Relaxed surfaces of KNbTeO6 (P312)

Miller indices refer to the conventional cell with roughly a = 5.2 Å, c = 6.1 Å. A slab's termination, or an adsorbate's site, needn't be the most stable one. Unless it was free, the lattice is the bulk crystal's, which may come from another functional.

A (0001) slab (6 K, 6 Nb, 36 O and 6 Te atoms), relaxed in r2SCAN:
54
Lattice="5.3066 0 0 0 9.1913 0 0 0 33.1703" pbc="T T F"
K 0.083 9.049 8.146
O 1.638 2.678 9.488
O 4.24 1.707 9.569
O 4.759 4.692 9.574
O 2.119 0.001 9.677
O 1.561 6.511 9.677
O 4.298 7.421 9.757
Nb 0.022 3.091 10.512
Te 2.659 1.543 10.697
Te 0.011 6.13 10.748
Nb 2.643 7.648 10.922
O 3.687 2.817 11.686
O 0.625 4.608 11.736
O 1.091 1.863 11.757
O 3.203 0.083 11.878
O 3.724 6.298 11.857
O 0.98 7.345 11.935
K 2.641 4.466 13.64
K 0.022 0.147 13.659
O 4.335 7.376 15.449
O 2.079 0.059 15.474
O 4.209 1.814 15.525
O 1.623 2.778 15.543
O 4.726 4.627 15.519
O 1.602 6.34 15.468
Nb 2.673 7.662 16.5
Te 2.638 1.535 16.609
Te 0.016 6.13 16.562
Nb 5.287 3.067 16.67
O 3.75 6.41 17.646
O 1.03 7.374 17.628
O 3.234 0.031 17.651
O 1.051 1.744 17.702
O 3.625 2.781 17.721
O 0.575 4.655 17.697
K 2.632 4.743 19.512
K 0.012 9.061 19.53
O 1.673 2.749 21.236
O 4.236 1.703 21.313
O 4.757 4.679 21.293
O 2.029 0.012 21.435
O 1.563 6.459 21.414
O 4.273 7.412 21.485
Nb 0.01 3.052 22.249
Te 2.643 1.534 22.422
Te 5.301 6.138 22.473
Nb 2.631 7.686 22.659
O 3.662 2.825 23.413
O 1.093 1.915 23.493
O 0.535 4.597 23.493
O 3.201 0.096 23.597
O 3.72 6.303 23.601
O 1.015 7.274 23.682
K 2.57 4.454 25.025

A (0001) slab (3 K, 3 Nb, 18 O and 3 Te atoms), relaxed in r2SCAN with the first 9 atoms held:
27
Lattice="5.3066 0 0 -2.6533 4.5957 0 0 0 31.3241" pbc="T T F"
K 0 0 13.65
O 2.075 0.043 15.496
O 4.232 1.775 15.496
O 1.653 2.778 15.496
Te 2.653 1.532 16.585
Nb 0 3.064 16.585
O 3.232 0.043 17.674
O 1.074 1.775 17.674
O 3.653 2.778 17.674
K 0 0 8.137
O 2.204 0.002 9.364
O 4.203 1.907 9.364
O 1.553 2.686 9.364
Te 2.653 1.532 10.474
Nb 0 3.064 10.649
O 3.268 0.058 11.602
O 1.069 1.736 11.602
O 3.623 2.802 11.602
K 0 0 19.69
O 2.117 0.009 21.347
O 4.24 1.829 21.347
O 1.603 2.757 21.347
Te 2.653 1.532 22.378
Nb 0 3.064 22.644
O 3.269 0.077 23.508
O 1.086 1.726 23.508
O 3.605 2.792 23.508
